Relaxed surfaces of Mn2TiO5 (Cmc21)

Miller indices refer to the conventional cell with roughly a = 3.7 Å, b = 9.8 Å, c = 10.1 Å. A slab's termination, or an adsorbate's site, needn't be the most stable one. Unless it was free, the lattice is the bulk crystal's, which may come from another functional.

A (110) slab with OH added as an adsorbate (1 H, 24 Mn, 61 O and 12 Ti atoms, net moment 1 μB), relaxed in r2SCAN with the first 48 atoms held:
98
Lattice="10.1689 0 0 0 10.2599 0 0 0 23.8854" pbc="T T F"
O 5.407 4.08 6.057
O 5.407 9.21 6.057
O 9.445 3.724 6.258
O 9.445 8.854 6.257
O 2.432 3.203 6.468
O 2.432 8.333 6.468
Mn 4.466 2.608 6.68
Mn 4.466 7.738 6.68
O 9.11 1.387 6.773
Mn 7.892 2.771 6.838
O 9.11 6.517 6.773
Mn 7.892 7.901 6.838
O 6.275 1.75 6.901
Ti 0.786 2.554 6.884
O 6.275 6.88 6.901
Ti 0.786 7.684 6.884
O 3.947 0.944 7.212
O 3.947 6.074 7.211
O 1.276 0.833 7.427
O 1.276 5.963 7.427
Ti 5.684 0.03 7.469
Ti 5.684 5.16 7.469
Mn 9.651 5.021 7.667
Mn 9.651 10.151 7.667
Mn 2.687 4.875 7.916
Mn 2.687 10.005 7.916
O 7.381 4.238 7.985
O 7.381 9.368 7.985
O 4.23 3.796 8.322
O 4.23 8.926 8.322
O 0.546 3.543 8.412
O 0.547 8.673 8.412
O 5.551 0.432 9.512
O 5.551 5.562 9.512
O 9.322 0.26 9.599
O 9.322 5.39 9.599
O 2.287 4.9 9.894
O 2.287 10.03 9.894
Mn 7.772 4.312 10.025
Mn 7.772 9.442 10.025
Mn 4.492 4.091 10.194
Mn 4.492 9.221 10.194
O 6.408 3.134 10.43
Ti 0.677 3.897 10.38
O 6.408 8.264 10.43
Ti 0.677 9.027 10.38
O 9.086 3.021 10.54
O 9.086 8.15 10.54
O 3.985 7.551 10.787
O 3.999 2.432 10.868
Ti 5.742 1.559 11.003
O 1.319 2.322 10.964
O 1.331 7.454 10.985
Ti 5.739 6.708 11.064
Mn 9.576 1.361 11.191
Mn 9.568 6.492 11.177
Mn 2.695 6.267 11.333
Mn 2.682 1.127 11.374
O 7.365 0.532 11.452
O 7.365 5.661 11.501
O 4.228 0.066 11.789
O 4.246 5.178 11.778
O 0.509 5.042 11.871
O 0.44 10.142 11.874
O 5.712 1.87 12.99
O 9.282 6.807 13.014
O 5.514 7.047 12.987
O 9.254 1.615 13.069
Mn 7.758 0.436 13.374
O 2.245 1.2 13.405
Mn 7.645 5.883 13.432
O 2.543 6.264 13.389
Mn 4.637 0.385 13.744
Mn 4.444 5.629 13.672
Ti 0.558 0.301 13.934
O 6.144 4.799 13.946
Ti 0.489 5.31 13.868
O 6.339 9.644 13.852
O 8.975 4.504 14.084
O 8.997 9.61 14.226
O 1.188 8.812 14.441
Mn 2.759 2.666 14.511
Ti 5.803 2.969 14.477
O 1.116 3.645 14.456
O 3.934 4.084 14.511
Mn 2.828 7.806 14.538
O 3.971 9.223 14.644
Mn 9.43 2.842 14.714
Mn 9.589 7.941 14.685
O 7.593 7.242 14.848
Ti 5.922 8.071 14.84
O 7.44 2.47 15.002
O 4.342 1.765 15.088
O 4.334 6.782 15.13
O 0.399 6.468 15.238
O 0.232 1.365 15.336
O 5.964 8.642 16.556
H 5.268 9.167 16.962

A (110) slab (24 Mn, 60 O and 12 Ti atoms), relaxed in r2SCAN with the first 48 atoms held:
96
Lattice="10.1689 0 0 0 10.2599 0 0 0 23.8854" pbc="T T F"
O 5.407 4.08 6.057
O 5.407 9.21 6.057
O 9.445 3.724 6.258
O 9.445 8.854 6.257
O 2.432 3.203 6.468
O 2.432 8.333 6.468
Mn 4.466 2.608 6.68
Mn 4.466 7.738 6.68
O 9.11 1.387 6.773
Mn 7.892 2.771 6.838
O 9.11 6.517 6.773
Mn 7.892 7.901 6.838
O 6.275 1.75 6.901
Ti 0.786 2.554 6.884
O 6.275 6.88 6.901
Ti 0.786 7.684 6.884
O 3.947 0.944 7.212
O 3.947 6.074 7.211
O 1.276 0.833 7.427
O 1.276 5.963 7.427
Ti 5.684 0.03 7.469
Ti 5.684 5.16 7.469
Mn 9.651 5.021 7.667
Mn 9.651 10.151 7.667
Mn 2.687 4.875 7.916
Mn 2.687 10.005 7.916
O 7.381 4.238 7.985
O 7.381 9.368 7.985
O 4.23 3.796 8.322
O 4.23 8.926 8.322
O 0.546 3.543 8.412
O 0.547 8.673 8.412
O 5.551 0.432 9.512
O 5.551 5.562 9.512
O 9.322 0.26 9.599
O 9.322 5.39 9.599
O 2.287 4.9 9.894
O 2.287 10.03 9.894
Mn 7.772 4.312 10.025
Mn 7.772 9.442 10.025
Mn 4.492 4.091 10.194
Mn 4.492 9.221 10.194
O 6.408 3.134 10.43
Ti 0.677 3.897 10.38
O 6.408 8.264 10.43
Ti 0.677 9.027 10.38
O 9.086 3.021 10.54
O 9.086 8.15 10.54
O 4.002 2.427 10.844
O 4.002 7.558 10.847
Ti 5.761 1.553 11.004
O 1.323 2.316 10.955
Ti 5.761 6.683 11.004
O 1.324 7.446 10.955
Mn 9.577 1.358 11.191
Mn 9.578 6.489 11.19
Mn 2.687 1.137 11.361
Mn 2.687 6.268 11.36
O 7.372 0.548 11.49
O 7.372 5.679 11.491
O 4.237 0.058 11.786
O 4.237 5.189 11.786
O 0.469 5.017 11.873
O 0.468 10.147 11.873
O 5.635 1.905 12.973
O 5.634 7.035 12.973
O 9.314 1.653 13.063
O 9.315 6.783 13.062
O 2.296 1.213 13.401
O 2.297 6.342 13.401
Mn 7.772 0.571 13.466
Mn 7.773 5.702 13.466
Mn 4.57 0.428 13.717
Mn 4.569 5.558 13.718
Ti 0.6 0.291 13.917
Ti 0.6 5.42 13.916
O 6.362 4.615 13.954
O 6.362 9.744 13.955
O 9.032 4.505 14.172
O 9.032 9.636 14.176
Mn 2.81 2.68 14.547
Ti 5.872 2.896 14.502
O 1.191 3.7 14.484
Mn 2.808 7.809 14.544
Ti 5.872 8.025 14.5
O 1.19 8.829 14.484
O 4.028 4.063 14.615
O 4.026 9.193 14.61
Mn 9.55 2.842 14.706
Mn 9.549 7.971 14.707
O 7.515 2.249 14.922
O 7.518 7.378 14.916
O 4.361 1.725 15.126
O 4.361 6.856 15.125
O 0.322 1.369 15.329
O 0.321 6.498 15.328

A (110) slab (24 Mn, 60 O and 12 Ti atoms), relaxed in HSE06+D4 with the first 48 atoms held:
96
Lattice="10.1689 0 0 0 10.2599 0 0 0 23.8854" pbc="T T F"
O 5.407 4.08 6.057
O 5.407 9.21 6.057
O 9.445 3.724 6.258
O 9.445 8.854 6.257
O 2.432 3.203 6.468
O 2.432 8.333 6.468
Mn 4.466 2.608 6.68
Mn 4.466 7.738 6.68
O 9.11 1.387 6.773
Mn 7.892 2.771 6.838
O 9.11 6.517 6.773
Mn 7.892 7.901 6.838
O 6.275 1.75 6.901
Ti 0.786 2.554 6.884
O 6.275 6.88 6.901
Ti 0.786 7.684 6.884
O 3.947 0.944 7.212
O 3.947 6.074 7.211
O 1.276 0.833 7.427
O 1.276 5.963 7.427
Ti 5.684 0.03 7.469
Ti 5.684 5.16 7.469
Mn 9.651 5.021 7.667
Mn 9.651 10.151 7.667
Mn 2.687 4.875 7.916
Mn 2.687 10.005 7.916
O 7.381 4.238 7.985
O 7.381 9.368 7.985
O 4.23 3.796 8.322
O 4.23 8.926 8.322
O 0.546 3.543 8.412
O 0.547 8.673 8.412
O 5.551 0.432 9.512
O 5.551 5.562 9.512
O 9.322 0.26 9.599
O 9.322 5.39 9.599
O 2.287 4.9 9.894
O 2.287 10.03 9.894
Mn 7.772 4.312 10.025
Mn 7.772 9.442 10.025
Mn 4.492 4.091 10.194
Mn 4.492 9.221 10.194
O 6.408 3.134 10.43
Ti 0.677 3.897 10.38
O 6.408 8.264 10.43
Ti 0.677 9.027 10.38
O 9.086 3.021 10.54
O 9.086 8.15 10.54
O 4.015 2.433 10.834
O 4.015 7.562 10.834
O 1.336 2.337 10.931
O 1.336 7.466 10.931
Ti 5.759 1.567 10.983
Ti 5.759 6.697 10.983
Mn 9.574 1.358 11.169
Mn 9.574 6.488 11.169
Mn 2.689 1.146 11.328
Mn 2.689 6.276 11.328
O 7.362 0.557 11.458
O 7.362 5.687 11.458
O 4.221 0.068 11.755
O 0.461 5.022 11.846
O 4.221 5.198 11.755
O 0.461 10.152 11.846
O 5.634 1.892 12.927
O 5.634 7.022 12.927
O 9.309 1.633 13.029
O 9.309 6.763 13.029
Mn 7.778 0.545 13.414
O 2.277 1.222 13.356
Mn 7.778 5.675 13.414
O 2.277 6.352 13.356
Mn 4.573 0.43 13.673
Mn 4.573 5.56 13.673
Ti 0.601 0.296 13.874
O 6.372 4.59 13.88
Ti 0.601 5.426 13.874
O 6.372 9.72 13.88
O 9.045 4.513 14.156
O 9.045 9.643 14.157
Ti 5.877 2.895 14.44
O 1.202 3.713 14.417
Ti 5.877 8.025 14.44
O 1.202 8.843 14.417
Mn 2.817 2.687 14.476
Mn 2.817 7.817 14.476
Mn 9.572 2.847 14.648
O 4.036 4.057 14.552
Mn 9.572 7.976 14.648
O 4.036 9.187 14.552
O 7.491 2.256 14.868
O 7.491 7.386 14.868
O 4.36 1.732 15.058
O 4.36 6.862 15.058
O 0.342 1.378 15.265
O 0.342 6.508 15.265

A (110) slab with OH added as an adsorbate (1 H, 24 Mn, 61 O and 12 Ti atoms, net moment 1 μB), relaxed in HSE06+D4 with the first 48 atoms held:
98
Lattice="10.1689 0 0 0 10.2599 0 0 0 23.8854" pbc="T T F"
O 5.407 4.08 6.057
O 5.407 9.21 6.057
O 9.445 3.724 6.258
O 9.445 8.854 6.257
O 2.432 3.203 6.468
O 2.432 8.333 6.468
Mn 4.466 2.608 6.68
Mn 4.466 7.738 6.68
O 9.11 1.387 6.773
Mn 7.892 2.771 6.838
O 9.11 6.517 6.773
Mn 7.892 7.901 6.838
O 6.275 1.75 6.901
Ti 0.786 2.554 6.884
O 6.275 6.88 6.901
Ti 0.786 7.684 6.884
O 3.947 0.944 7.212
O 3.947 6.074 7.211
O 1.276 0.833 7.427
O 1.276 5.963 7.427
Ti 5.684 0.03 7.469
Ti 5.684 5.16 7.469
Mn 9.651 5.021 7.667
Mn 9.651 10.151 7.667
Mn 2.687 4.875 7.916
Mn 2.687 10.005 7.916
O 7.381 4.238 7.985
O 7.381 9.368 7.985
O 4.23 3.796 8.322
O 4.23 8.926 8.322
O 0.546 3.543 8.412
O 0.547 8.673 8.412
O 5.551 0.432 9.512
O 5.551 5.562 9.512
O 9.322 0.26 9.599
O 9.322 5.39 9.599
O 2.287 4.9 9.894
O 2.287 10.03 9.894
Mn 7.772 4.312 10.025
Mn 7.772 9.442 10.025
Mn 4.492 4.091 10.194
Mn 4.492 9.221 10.194
O 6.408 3.134 10.43
Ti 0.677 3.897 10.38
O 6.408 8.264 10.43
Ti 0.677 9.027 10.38
O 9.086 3.021 10.54
O 9.086 8.15 10.54
O 3.999 7.554 10.765
O 1.33 2.342 10.944
O 4.01 2.437 10.861
Ti 5.737 1.57 10.984
Ti 5.729 6.72 11.035
O 1.339 7.476 10.971
Mn 9.58 1.362 11.168
Mn 9.561 6.492 11.158
Mn 2.685 1.133 11.343
Mn 2.695 6.273 11.304
O 7.35 0.536 11.425
O 7.353 5.667 11.477
O 4.214 0.081 11.759
O 0.509 5.048 11.846
O 4.232 5.19 11.751
O 0.436 10.147 11.846
O 5.507 7.047 12.943
O 9.244 1.589 13.037
O 5.713 1.866 12.953
O 9.272 6.792 12.983
Mn 7.772 0.391 13.312
O 2.573 6.284 13.346
O 2.221 1.208 13.369
Mn 7.62 5.902 13.387
Mn 4.435 5.64 13.629
Mn 4.654 0.393 13.713
Ti 0.46 5.295 13.826
O 6.35 9.62 13.789
Ti 0.556 0.304 13.899
O 6.124 4.806 13.888
O 8.981 4.493 14.048
O 9.013 9.599 14.189
Mn 2.759 2.678 14.438
Ti 5.796 2.99 14.418
O 1.113 3.647 14.394
O 1.2 8.827 14.392
O 3.926 4.095 14.455
Mn 2.84 7.822 14.488
Mn 9.616 7.936 14.626
O 3.988 9.225 14.597
Mn 9.431 2.837 14.664
O 7.564 7.229 14.792
Ti 5.918 8.077 14.784
O 4.333 1.789 15.022
O 7.399 2.507 14.967
O 4.337 6.793 15.071
O 0.42 6.466 15.17
O 0.229 1.36 15.284
O 5.978 8.652 16.486
H 5.31 9.2 16.9
